Relaxed surfaces of ScCoO3 (Pnma)

Miller indices refer to the conventional cell with roughly a = 5.3 Å, b = 7.1 Å, c = 4.9 Å. A slab's termination, or an adsorbate's site, needn't be the most stable one. Unless it was free, the lattice is the bulk crystal's, which may come from another functional.

A (121) slab (20 Co, 60 O and 20 Sc atoms), relaxed in r2SCAN:
100
Lattice="7.1978 0 0 -0.5348 10.1217 0 0 0 27.1414" pbc="T T F"
O 0.825 9.886 7.497
O 5.174 2.989 7.608
O 1.541 4.503 7.677
O 5.376 7.953 7.681
O 3.534 6.114 7.919
Sc 3.506 3.98 8.255
O 3.763 0.636 8.437
Sc 6.936 3.924 8.415
Co 1.905 1.108 8.52
Co 1.809 6.137 8.546
Co 5.497 1.427 8.584
O 0.15 1.908 8.615
Sc -0.111 8.638 8.621
Co 5.193 6.414 8.655
Sc 3.76 8.792 8.665
O -0.104 6.179 8.942
O 1.91 7.951 9.215
O 5.563 9.875 9.43
O 4.957 4.729 9.544
O 2.578 2.699 9.565
O 4.568 7.386 10.047
O 1.674 0.288 10.141
O 2.215 5.394 10.151
O 5.286 2.071 10.277
O 0.14 3.786 10.435
Sc 0.064 1.524 10.764
Sc 3.437 1.362 10.915
O -0.135 8.156 10.923
Co 1.951 3.754 11.045
Co 1.666 8.789 10.966
Co 5.279 8.836 11.02
O 3.463 9.457 11.014
Co 5.537 3.774 11.061
Sc 0.401 6.145 11.098
Sc 3.819 5.991 11.377
O 3.743 3.761 11.696
O 5.79 5.479 11.865
O 1.636 2.149 12.01
O 2.248 7.257 11.96
O 6.43 0.168 12.091
O 1.307 4.821 12.507
O 6.122 2.834 12.626
O 4.969 7.85 12.639
O 1.417 9.624 12.716
O 3.998 1.199 12.934
Sc 3.368 9.064 13.268
Sc -0.409 8.949 13.425
Co 2.201 1.214 13.571
Co 5.799 1.214 13.571
O 3.736 5.63 13.563
Co 1.933 6.275 13.571
Co 5.532 6.275 13.571
O 0.13 6.919 13.579
Sc 4.275 3.6 13.717
Sc 0.499 3.485 13.874
O 0.403 1.229 14.207
O 2.449 2.926 14.426
O 6.095 4.699 14.503
O 4.942 9.715 14.515
O 2.559 7.728 14.634
O 2.765 0.278 15.131
O 5.169 2.26 15.051
O 1.619 5.292 15.182
O 5.274 7.07 15.277
O 0.123 8.788 15.446
Sc 0.048 6.558 15.764
Sc 3.465 6.404 16.044
O 0.403 3.092 16.127
Co 5.785 3.713 16.121
Co 1.915 8.795 16.097
Co 5.527 8.775 16.081
Sc 0.964 1.066 16.227
Co 2.2 3.76 16.175
O 4.001 4.393 16.218
Sc 4.337 0.903 16.378
O 3.726 8.763 16.706
O 6.313 0.357 16.864
O 2.727 2.139 17
O 1.651 7.155 16.991
O 6.496 5.163 17.095
O 6.107 7.82 17.598
O 1.289 9.85 17.577
O 5.501 2.674 17.711
O 1.956 4.598 17.926
O 3.97 6.37 18.199
O 4.251 0.519 18.527
Sc 0.107 3.757 18.476
Sc 3.977 3.911 18.52
Co 5.871 6.135 18.487
Co 6.101 1 18.558
Co 2.496 1.319 18.622
Co 2.057 6.413 18.596
O 0.638 1.792 18.705
Sc 4.128 8.626 18.726
Sc 0.361 8.569 18.887
O 0.332 6.436 19.223
O 5.688 4.596 19.461
O 2.325 8.046 19.464
O 5.89 9.56 19.533
O 3.041 2.663 19.644

A (021) slab (16 Co, 48 O and 16 Sc atoms), relaxed in r2SCAN:
80
Lattice="5.2753 0 0 0 12.1179 0 0 0 27.1295" pbc="T T F"
O 5.06 0.694 7.512
O 1.114 9.759 8.017
O 3.904 9.388 8.083
Sc 5.001 11.066 8.49
O 1.616 7.258 8.637
Co 0.034 8.36 8.615
Co 0.045 1.92 8.658
O 2.424 4.749 8.819
Sc 0.526 5.449 8.799
O 4.326 6.8 9.139
O 1.664 1.799 9.421
Sc 2.45 9.188 9.4
O 5.057 3.692 9.545
O 4.118 1.396 9.908
Co 2.679 6.302 9.905
Co 2.591 0.302 10.075
Sc 3.027 3.327 10.077
O 0.927 11.571 10.157
O 0.347 8.861 10.331
O 3.635 10.864 10.279
O 1.007 5.812 10.817
O 2.901 7.873 10.989
O 3.633 5.253 11.214
Co 5.259 10.418 11.317
Sc 0.384 1.381 11.393
Co 5.265 4.297 11.42
Sc 4.833 7.282 11.429
O 1.612 3.306 11.608
O 2.363 0.756 11.848
O 4.29 2.806 12.073
O 1.543 9.961 12.349
O 4.957 11.934 12.494
O 4.223 9.409 12.599
Sc 2.207 5.497 12.772
Co 2.598 8.426 12.786
Co 2.63 2.333 12.882
O 1.004 7.393 12.943
Sc 3.027 11.258 13.002
O 0.241 4.87 13.205
O 3.647 6.909 13.334
O 1.009 1.864 13.795
O 2.879 3.903 13.925
Sc 0.39 9.632 14.128
O 3.641 1.379 14.186
Co 5.268 6.439 14.248
Co 5.236 0.347 14.344
Sc 4.844 3.276 14.358
O 1.585 11.481 14.53
O 2.319 8.956 14.636
O 4.181 10.929 14.781
O 1.652 5.966 15.056
O 5 8.017 15.281
O 4.25 5.467 15.522
Sc 2.195 1.491 15.701
Co 2.627 4.475 15.71
Sc 3.022 7.392 15.736
Co 2.621 10.472 15.813
O 0.996 3.519 15.915
O 0.264 0.899 16.14
O 3.645 2.961 16.313
O 2.984 12.029 16.798
O 0.997 10.026 16.85
O 3.564 9.32 16.973
Sc 0.389 5.445 17.053
Co 5.229 8.47 17.055
Co 0.041 2.47 17.224
O 1.481 7.377 17.221
O 2.42 5.081 17.585
O 4.301 6.974 17.709
Sc 5.088 11.703 17.73
O 1.689 1.973 17.991
Sc 3.163 3.323 18.33
O 5.062 4.024 18.311
Co 2.672 0.412 18.514
O 4.253 1.514 18.492
Co 2.682 6.853 18.471
Sc 2.364 9.825 18.64
O 1.266 11.502 19.046
O 3.752 11.132 19.113
O 2.422 8.078 19.617

A (010) slab (8 Co, 24 O and 8 Sc atoms), relaxed in r2SCAN with the first 14 atoms held:
40
Lattice="4.8969 0 0 0 5.2753 0 0 0 27.8447" pbc="T T F"
Co 2.448 0 11.474
Co 0 2.638 11.474
O 3.348 1.624 11.931
O 3.997 4.261 11.931
Sc 4.756 0.43 13.258
O 0.635 2.382 13.258
Sc 2.589 3.067 13.258
O 1.814 5.019 13.258
O 3.348 1.624 14.586
O 3.997 4.261 14.586
Co 2.448 0 15.042
Co 0 2.638 15.042
O 0.9 1.014 15.499
O 1.549 3.652 15.499
O 3.322 1.621 7.602
O 4.023 4.259 7.602
Co 4.747 2.624 8.002
Co 2.599 5.261 8.002
O 0.96 1.082 8.365
O 1.488 3.72 8.365
Sc 2.256 2.252 9.579
Sc 0.192 4.889 9.579
O 3.103 0.272 9.737
O 4.242 2.91 9.737
O 0.89 1.009 11.032
O 1.558 3.646 11.032
Sc 2.323 2.187 16.736
Sc 0.126 4.825 16.736
O 3.1 0.255 16.855
O 4.245 2.892 16.855
O 0.874 0.949 18.195
O 1.575 3.587 18.195
Co 4.861 2.62 18.636
Co 2.484 5.257 18.636
O 3.355 1.574 19.181
O 3.99 4.212 19.181
Sc 0.134 0.449 20.069
Sc 2.314 3.086 20.069
O 0.516 2.38 20.522
O 1.932 5.018 20.522

A (201) slab (20 Co, 60 O and 20 Sc atoms), relaxed in r2SCAN with the first 36 atoms held:
100
Lattice="7.1363 0 0 0 11.1241 0 0 0 26.2753" pbc="T T F"
O 4.024 2.121 11.167
O 6.68 2.121 11.167
O 5.352 4.403 11.535
O 4.024 8.254 11.475
O 6.68 8.254 11.475
Sc 1.784 9.447 11.454
Sc 5.352 6.448 11.859
O 5.352 11.003 12.094
Co 0 0.559 12.17
Co 3.568 0.559 12.17
O 1.784 1.239 12.246
Sc 1.784 5.793 12.482
O 1.784 7.839 12.805
Sc 5.352 2.794 12.886
O 0.456 3.987 12.865
O 3.112 3.987 12.865
O 0.456 10.121 13.173
O 3.112 10.121 13.173
Co 0 8.277 13.331
Co 3.568 8.277 13.331
O 4.024 6.432 13.49
O 6.68 6.432 13.49
O 4.024 1.442 13.798
O 6.68 1.442 13.798
Sc 1.784 2.635 13.776
O 5.352 8.714 13.857
Sc 5.352 10.76 14.181
O 5.352 4.19 14.417
Co 0 4.87 14.492
Co 3.568 4.87 14.492
O 1.784 5.55 14.568
Sc 1.784 10.105 14.804
O 1.784 1.026 15.127
Sc 5.352 7.106 15.209
O 0.456 8.299 15.187
O 3.112 8.299 15.187
O 5.352 3.079 7.269
O 1.784 3.569 7.557
Co 0.042 3.041 7.708
Co 3.527 3.041 7.708
Sc 1.784 8.234 8.064
O 1.784 10.297 8.096
O 0.387 6.474 8.183
O 3.181 6.474 8.183
Sc 5.352 5.379 8.372
O 0.246 1.503 8.681
O 3.322 1.503 8.681
Co 0.065 10.706 8.733
Co 3.503 10.706 8.733
O 3.871 8.897 8.781
O 6.833 8.897 8.781
Sc 1.784 5.142 9.057
O 5.352 11.123 9.119
O 3.98 4.043 9.161
O 6.724 4.043 9.161
Sc 5.352 2.01 9.502
O 5.352 6.739 9.762
Co 0.014 7.351 9.849
Co 3.554 7.351 9.849
O 1.784 7.977 10
Sc 1.784 1.494 10.143
O 1.784 3.54 10.463
Sc 5.352 9.563 10.518
O 0.471 10.785 10.534
O 3.098 10.785 10.534
O 0.446 5.801 10.863
O 3.122 5.801 10.863
Co 0.005 3.963 11.02
Co 3.563 3.963 11.02
O 0.511 3.305 15.459
O 3.057 3.305 15.459
Co 0.019 1.48 15.668
Co 3.549 1.48 15.668
O 4.02 10.764 15.797
O 6.684 10.764 15.797
O 4.015 5.806 16.078
O 6.689 5.806 16.078
O 5.352 1.9 16.247
Sc 1.784 7.002 16.18
O 5.352 8.581 16.637
Sc 5.352 3.912 16.697
Co 3.584 9.199 16.806
Co 7.12 9.199 16.806
O 1.784 9.798 16.866
Sc 1.784 3.336 17.224
Sc 5.352 0.229 17.491
O 0.455 1.471 17.517
O 3.113 1.471 17.517
O 1.784 5.424 17.49
Co 3.634 5.817 17.851
Co 7.07 5.817 17.851
O 0.307 7.668 17.861
O 3.261 7.668 17.861
O 3.777 4.019 17.995
O 6.928 4.019 17.995
Sc 1.784 0.151 18.141
O 4 10.075 18.442
O 6.705 10.075 18.442
O 5.352 6.23 18.453
Sc 5.352 8.302 18.575
